Relaxed structures: amorphous Fe65Nb20Co15

A learned potential made each cell by melting and quenching, and DFT then relaxed it at 0 K.

A cell of the glass, with its volume free (Co15Fe63Nb19), relaxed in r2SCAN:
97
Lattice="10.7981 0 0 0 10.7981 0 0 0 10.7981" pbc="T T T"
Fe 0.194 10.046 0.195
Fe 2.209 8.156 0.449
Fe 8.83 8.698 0.438
Fe 5.509 2.974 0.509
Fe 6.861 7.113 0.63
Fe 10.76 1.599 0.789
Fe 1.594 3.647 0.769
Fe 6.663 10.093 0.904
Fe 7.525 1.77 1.06
Co 9.907 3.753 1.143
Nb 7.66 4.545 1.458
Fe 5.215 5.33 1.534
Nb 0.546 5.948 1.648
Co 3.071 6.088 1.605
Co 4.788 0.838 1.686
Fe 2.38 10.146 1.683
Fe 9.024 10.745 1.835
Nb 4.777 8.394 1.86
Co 9.028 6.869 2.034
Fe 0.167 8.627 2.082
Fe 3.592 3.302 2.18
Co 7.461 8.568 2.473
Fe 0.3 0.378 2.799
Fe 6.202 3.064 2.856
Fe 2.482 1.228 3.068
Fe 8.679 2.609 3.053
Fe 6.538 6.395 3.122
Fe 2.187 7.944 3.144
Nb 0.523 3.104 3.175
Nb 6.838 0.263 3.273
Fe 9.521 5.034 3.593
Co 4.001 10.065 3.643
Fe 2.192 5.442 3.721
Co 4.178 6.977 3.804
Fe 4.733 1.655 3.969
Nb 9.38 9.207 3.981
Co 10.672 6.966 4.069
Co 6.064 8.747 4.331
Nb 4.59 4.538 4.369
Fe 9.427 0.967 4.531
Fe 1.415 9.887 4.498
Fe 2.728 2.915 4.688
Fe 8.09 7.07 4.695
Nb 7.323 4.476 4.923
Fe 7.218 1.871 5.256
Fe 0.899 4.592 5.447
Fe 9.494 3.28 5.458
Fe 5.7 6.743 5.536
Fe 3.239 0.564 5.582
Co 5.535 10.755 5.635
Nb 0.842 1.535 5.691
Fe 7.886 10.322 5.742
Nb 3.785 8.688 5.809
Co 9.727 5.626 6.088
Co 3.212 6.166 6.13
Nb 0.992 7.639 6.083
Fe 4.953 2.288 6.265
Fe 10.341 10.233 6.355
Fe 9.22 8.093 6.529
Fe 2.941 3.826 6.792
Fe 6.497 8.795 6.837
Co 5.275 4.822 6.882
Fe 1.823 10.028 7.066
Fe 8.974 1.636 7.23
Fe 7.04 3.326 7.258
Nb 7.45 6.308 7.347
Fe 0.265 3.347 7.516
Fe 2.552 1.598 7.741
Fe 1.418 5.524 7.695
Fe 6.69 0.756 7.761
Fe 4.867 7.301 7.845
Fe 8.63 9.944 7.981
Fe 8.969 4.342 8.099
Nb 4.28 10.539 8.087
Fe 10.24 6.545 8.268
Fe 3.707 5.399 8.529
Fe 2.479 7.931 8.481
Fe 0.005 8.942 8.535
Nb 0.278 0.871 8.7
Nb 4.74 2.817 8.716
Fe 8.455 7.822 9.085
Fe 2.037 3.527 9.168
Nb 6.266 8.818 9.519
Fe 7.376 2.79 9.563
Nb 6.198 5.235 9.644
Co 2.124 10.147 9.592
Co 9.652 2.727 9.774
Fe 0.022 4.712 9.878
Nb 8.478 0.306 9.998
Fe 5.765 0.825 10.118
Fe 1.972 6.002 10.107
Fe 8.81 5.867 10.422
Fe 4.293 7.011 10.372
Fe 10.746 7.461 10.506
Fe 4.161 9.797 10.621
Fe 3.734 4.399 10.719
Nb 2.966 1.507 10.784

A cell of the glass, with its volume free (Co15Fe67Nb21), relaxed in r2SCAN:
103
Lattice="11.0444 0 0 0 11.0444 0 0 0 11.0444" pbc="T T T"
Co 10.371 0.2 0.085
Fe 4.291 2.947 0.08
Co 1.883 7.874 0.347
Co 4.935 0.227 0.48
Fe 2.95 5.226 0.694
Fe 9.088 6.298 0.67
Fe 8.747 1.916 0.843
Fe 7.106 4.024 0.811
Fe 10.079 8.914 0.769
Fe 0.505 6.026 0.949
Fe 4.3 7.186 0.948
Nb 7.703 10.635 0.867
Fe 10.029 4.094 1.019
Fe 6.714 6.622 0.994
Co 5.852 9.004 0.952
Fe 0.295 1.997 1.395
Fe 3.45 9.373 1.573
Fe 1.216 10.319 1.732
Nb 5.877 1.868 2.043
Fe 3 2.998 2.239
Nb 5.144 4.77 2.229
Fe 3.229 0.672 2.287
Fe 8.326 8.092 2.357
Fe 0.381 8.333 2.64
Nb 9.961 10.909 2.705
Fe 1.051 4.163 2.762
Fe 7.703 5.44 2.857
Nb 2.386 6.737 2.863
Fe 5.334 10.403 2.93
Nb 9.365 2.893 3.124
Co 7.757 0.86 3.232
Nb 10.329 6.01 3.291
Nb 5.484 7.564 3.308
Fe 1.045 1.532 3.601
Co 6.901 3.27 3.751
Fe 3.007 9.111 3.809
Co 3.505 4.948 3.955
Fe 4.673 2.899 4.321
Nb 7.499 9.708 4.309
Fe 0.983 10.225 4.417
Fe 8.018 7.012 4.557
Fe 9.958 8.755 4.558
Fe 3.483 0.542 4.692
Fe 2.374 3.1 4.93
Co 5.886 5.409 4.878
Fe 1.175 7.785 5.031
Co 10.156 0.642 5.068
Co 4.837 9.533 5.144
Fe 5.967 0.945 5.179
Nb 10.828 3.468 5.226
Fe 8.347 4.566 5.194
Fe 1.614 5.481 5.193
Co 3.742 7.063 5.361
Fe 8.217 2.003 5.479
Fe 6.159 7.625 5.926
Nb 10.135 6.398 5.981
Fe 6.295 3.441 6.222
Fe 2.556 9.373 6.221
Nb 1.391 0.977 6.344
Fe 3.989 4.668 6.303
Fe 8.558 8.468 6.499
Fe 6.474 9.978 6.762
Nb 3.957 2.279 6.929
Co 7.533 5.965 6.959
Fe 4.308 10.928 7.14
Nb 8.67 11.041 7.094
Nb 0.073 9.17 7.236
Fe 10.305 2.009 7.293
Nb 1.284 4.022 7.425
Fe 2.737 6.383 7.414
Fe 9.469 4.566 7.694
Nb 4.467 8.481 7.703
Co 6.339 1.151 7.805
Fe 8.095 2.69 7.818
Fe 5.309 6.02 7.915
Fe 0.415 6.57 7.874
Fe 7.112 8.131 8.245
Co 9.246 7.077 8.444
Fe 2.299 10.715 8.402
Fe 0.007 0.268 8.711
Co 1.927 8.183 8.727
Nb 5.93 3.684 8.808
Fe 2.054 2.135 8.87
Fe 3.416 4.264 9.112
Fe 4.39 1.149 9.328
Fe 9.3 9.61 9.341
Fe 6.428 10.295 9.433
Fe 8.602 0.922 9.534
Fe 7.499 5.889 9.596
Fe 1.564 5.762 9.738
Fe 3.587 6.791 9.727
Nb 10.659 2.528 9.827
Fe 10.331 5.148 9.829
Fe 8.421 3.655 10.029
Fe 10.831 7.581 10.028
Fe 5.725 7.677 10.005
Nb 3.772 9.495 10.179
Fe 0.9 9.734 10.25
Fe 6.605 1.796 10.46
Fe 5.239 5.293 10.612
Fe 7.97 8.245 10.701
Nb 2.227 0.974 10.952
Fe 1.463 3.657 11.042

A cell of the glass, with its volume free (Co15Fe63Nb19), relaxed in r2SCAN:
97
Lattice="10.8005 0 0 0 10.8005 0 0 0 10.8005" pbc="T T T"
Fe 6.49 6.526 0.109
Nb 0.331 10.116 0.267
Fe 2.251 6.671 0.396
Co 0.771 1.86 0.46
Nb 8.154 8.819 1.048
Fe 2.767 10.652 0.959
Nb 4.955 8.855 1.134
Fe 8.842 6.344 1.205
Fe 8.71 2.635 1.256
Fe 10.318 4.319 1.254
Co 6.611 4.571 1.271
Nb 2.072 4.333 1.431
Fe 5.013 0.786 1.539
Fe 4.394 6.17 1.468
Fe 4.504 3.315 1.697
Fe 7.371 0.32 1.918
Fe 0.302 6.525 1.922
Fe 2.145 8.461 2.016
Co 9.725 0.416 2.161
Co 10.311 8.698 2.204
Fe 2.66 1.82 2.288
Fe 6.683 6.81 2.472
Fe 6.565 2.54 2.56
Fe 1.035 10.605 2.996
Nb 0.192 2.645 3.059
Nb 8.414 4.533 3.208
Fe 2.486 6.313 3.202
Co 6.513 9.017 3.336
Fe 4.529 7.625 3.379
Nb 3.649 10.305 3.43
Nb 5.275 4.829 3.574
Fe 8.55 1.802 3.683
Fe 2.674 3.766 3.863
Fe 0.408 5.171 3.881
Nb 8.72 7.382 3.932
Fe 4.496 2.202 4.065
Fe 0.569 7.945 4.089
Fe 9.219 10.021 4.184
Nb 6.329 0.436 4.438
Fe 2.083 1.421 4.612
Fe 6.896 3.103 4.931
Co 2.917 8.301 4.898
Fe 10.507 1.205 5.083
Co 3.417 5.508 5.198
Nb 6.046 6.976 5.343
Fe 9.401 3.545 5.405
Co 5.039 9.203 5.484
Fe 1.178 9.862 5.484
Fe 3.86 0.399 5.837
Fe 1.03 3.545 5.752
Co 9.88 5.925 5.792
Fe 7.605 5.182 5.875
Fe 7.582 9.297 5.854
Fe 8.155 1.277 6.07
Nb 1.45 6.822 6.218
Fe 9.964 8.39 6.151
Fe 3.258 2.856 6.288
Fe 5.255 4.408 6.258
Fe 5.568 2.019 6.559
Co 1.466 0.921 6.925
Co 4.049 7.029 6.926
Fe 9.833 10.662 6.869
Fe 8.075 7.232 7.17
Fe 10.144 2.473 7.331
Co 5.978 8.324 7.493
Nb 3.235 9.307 7.524
Fe 7.372 3.266 7.553
Fe 3.042 4.963 7.572
Nb 6.161 10.726 7.727
Fe 0.554 4.771 7.813
Fe 9.013 4.936 8.006
Fe 3.846 1.168 8.098
Fe 10.345 7.065 8.135
Fe 0.699 9.265 8.195
Fe 1.757 2.686 8.41
Nb 6.321 5.625 8.376
Fe 8.297 1.252 8.54
Fe 4.7 3.405 8.498
Fe 1.827 6.962 8.735
Nb 8.886 9.383 8.862
Fe 10.723 0.828 8.976
Co 2.105 0.239 9.375
Nb 4.283 7.12 9.419
Fe 10.255 3.167 9.743
Fe 8.506 6.865 9.67
Fe 6.558 8.509 9.656
Fe 2.239 4.631 9.758
Fe 4.474 10.27 9.829
Co 10.695 5.533 10.086
Fe 2.46 8.831 10.208
Fe 8.182 4.447 10.302
Nb 6.453 2.462 10.365
Fe 6.734 10.776 10.364
Nb 3.395 2.121 10.525
Co 4.554 4.68 10.483
Fe 10.795 7.771 10.546
Fe 8.984 0.716 10.74

A cell of the glass, with its volume free (Co15Fe67Nb21), relaxed in r2SCAN:
103
Lattice="11.0348 0 0 0 11.0348 0 0 0 11.0348" pbc="T T T"
Fe 7.494 7.866 0.041
Fe 9.425 3.224 0.122
Fe 0.339 9.507 0.084
Nb 2.906 8.818 0.333
Fe 2.189 4.633 0.372
Fe 9.029 5.73 0.411
Fe 7.22 4.098 0.662
Nb 1.609 0.507 0.755
Nb 5.572 2.234 0.811
Fe 4.324 11 0.753
Fe 0.964 6.903 0.88
Nb 6.991 10.566 1.074
Fe 11.013 4.554 1.334
Fe 3.463 6.437 1.434
Co 5.188 8.635 1.395
Nb 9.763 8.059 1.743
Fe 9.852 10.803 1.714
Fe 10.513 2.062 1.837
Fe 7.994 1.846 1.869
Fe 5.765 6.442 1.924
Fe 1.673 2.957 1.952
Fe 3.887 4.015 2.114
Fe 1.078 9.348 2.381
Fe 3.538 1.628 2.471
Fe 9.02 3.868 2.607
Fe 8.028 6.152 2.611
Fe 7.605 8.588 2.749
Fe 1.781 5.36 2.827
Fe 3.257 10.322 2.85
Co 5.675 0.917 3.06
Nb 6.416 4.166 3.123
Co 10.387 5.813 3.135
Fe 7.823 0.026 3.527
Nb 1.15 0.951 3.562
Nb 3.183 7.735 3.608
Nb 5.564 9.483 3.714
Co 9.666 1.669 4.022
Fe 0.555 7.63 3.999
Nb 10.051 9.908 4.026
Fe 0.148 3.666 4.059
Fe 4.149 5.329 4.135
Fe 2.542 3.298 4.194
Fe 4.85 2.684 4.331
Co 9.094 7.439 4.372
Fe 7.392 2.226 4.699
Nb 6.41 6.78 4.736
Fe 1.633 9.849 4.794
Nb 8.597 4.672 5.094
Fe 3.641 0.802 5.163
Fe 1.906 5.691 5.196
Fe 7.772 9.213 5.285
Co 6.089 0.137 5.49
Fe 3.805 9.271 5.633
Co 10.716 6.174 5.728
Co 5.894 4.276 5.791
Fe 8.613 0.378 5.944
Fe 1.508 1.894 5.878
Fe 4.136 6.723 6.163
Fe 10.229 8.803 6.221
Fe 0.009 0.081 6.254
Fe 10.08 2.447 6.323
Fe 1.651 8.023 6.387
Nb 3.462 3.891 6.529
Fe 8.436 7.041 6.605
Fe 5.55 2.041 6.655
Fe 5.922 8.897 6.764
Fe 0.742 4.157 6.953
Fe 2.274 10.694 7.044
Fe 7.84 2.751 7.281
Fe 9.536 4.839 7.431
Fe 6.986 5.299 7.479
Fe 4.616 10.824 7.504
Co 2.083 6.068 7.666
Fe 6.954 0.267 7.8
Fe 10.687 7.121 7.859
Co 3.521 1.767 8.002
Fe 9.429 0.576 8.175
Nb 8.369 9.071 8.237
Nb 3.609 8.363 8.278
Co 6.312 7.352 8.431
Nb 1.141 1.842 8.456
Fe 4.556 5.718 8.461
Nb 0.237 9.915 8.652
Fe 9.989 2.837 8.771
Nb 5.555 3.345 8.915
Fe 2.695 4.058 9.029
Co 8.58 6.487 8.992
Fe 8.184 4.131 9.374
Fe 1.324 7.899 9.404
Fe 2.947 10.84 9.516
Nb 0.084 5.199 9.617
Co 5.131 0.935 9.721
Nb 5.797 9.65 9.736
Nb 7.765 1.496 10.002
Co 2.803 6.332 10.021
Fe 6.638 5.724 10.118
Fe 10.044 7.762 10.207
Fe 10.303 0.898 10.537
Fe 4.93 7.249 10.531
Fe 8.914 9.953 10.543
Fe 3.222 2.36 10.719
Co 0.745 2.833 10.73
Fe 4.606 4.731 10.934
